Relaxed point defects in Cu3Ir2Hf5AlSn4 (Imm2)

Each is one defect in a periodic cell, named by the atoms that it adds and removes. Nearby atoms may have rearranged, and its site needn't be the most stable one. Unless it was free, the lattice is the bulk crystal's, which may come from another functional.

One Cu vacancy (Al4Cu11Hf20Ir8Sn16), relaxed in r2SCAN:
59
Lattice="0 -8.7866 6.2165 0 -8.7866 -6.2165 10.9353 -19.7699 -9.3247" pbc="T T T"
Ir 8.776 -26.361 -12.416
Hf 8.832 -28.562 -10.898
Hf 8.836 -24.156 -10.897
Cu 10.934 -28.554 -9.379
Cu 6.547 -19.769 -9.319
Sn 8.748 -28.545 -7.825
Hf 10.932 -26.354 -7.782
Sn 8.745 -24.174 -7.824
Hf 6.591 -21.963 -7.754
Sn 4.392 -19.77 -7.753
Sn 8.766 -19.772 -7.823
Sn 4.393 -15.378 -7.754
Hf 6.591 -17.574 -7.745
Ir 8.781 -30.749 -6.204
Ir 8.763 -26.359 -6.208
Cu 4.384 -21.967 -6.21
Ir 8.779 -21.971 -6.203
Cu 4.384 -17.573 -6.204
Cu 4.383 -13.18 -6.21
Hf 8.824 -28.552 -4.681
Hf 8.834 -24.169 -4.68
Sn 2.193 -13.172 -4.715
Hf 4.334 -10.856 -4.723
Sn 2.188 -8.788 -4.745
Sn 6.517 -26.359 -4.621
Sn 6.534 -21.985 -4.636
Hf 4.343 -19.771 -4.639
Sn 6.547 -17.572 -4.602
Hf 4.342 -15.375 -4.638
Sn 6.534 -13.164 -4.636
Cu 6.55 -24.164 -3.102
Cu 6.548 -19.772 -3.098
Ir 2.151 -15.384 -3.093
Cu 6.549 -15.375 -3.098
Ir 2.165 -10.984 -3.099
Ir 2.166 -6.592 -3.098
Sn 8.766 -24.164 -1.604
Hf 2.107 -13.179 -1.577
Al 0.005 -10.987 -1.604
Hf 2.1 -8.788 -1.576
Al 0.004 -6.592 -1.601
Hf 2.106 -4.398 -1.576
Hf 6.592 -21.969 -1.536
Sn 4.401 -19.763 -1.504
Hf 2.185 -17.574 -1.528
Sn 4.401 -15.386 -1.505
Hf 6.47 -17.573 -1.431
Cu 0.006 -13.184 -0.055
Cu 0.003 -4.393 -0.054
Hf 4.335 -15.502 1.492
Hf 0.004 -15.38 1.539
Sn 2.194 -13.192 1.502
Hf 0.008 -10.985 1.537
Sn 2.171 -8.786 1.511
Hf 0.004 -2.197 1.537
Ir 2.155 -10.978 3.123
Al 0.011 -10.967 4.618
Al 0.006 -6.607 4.617
Cu 0.004 -8.786 6.149
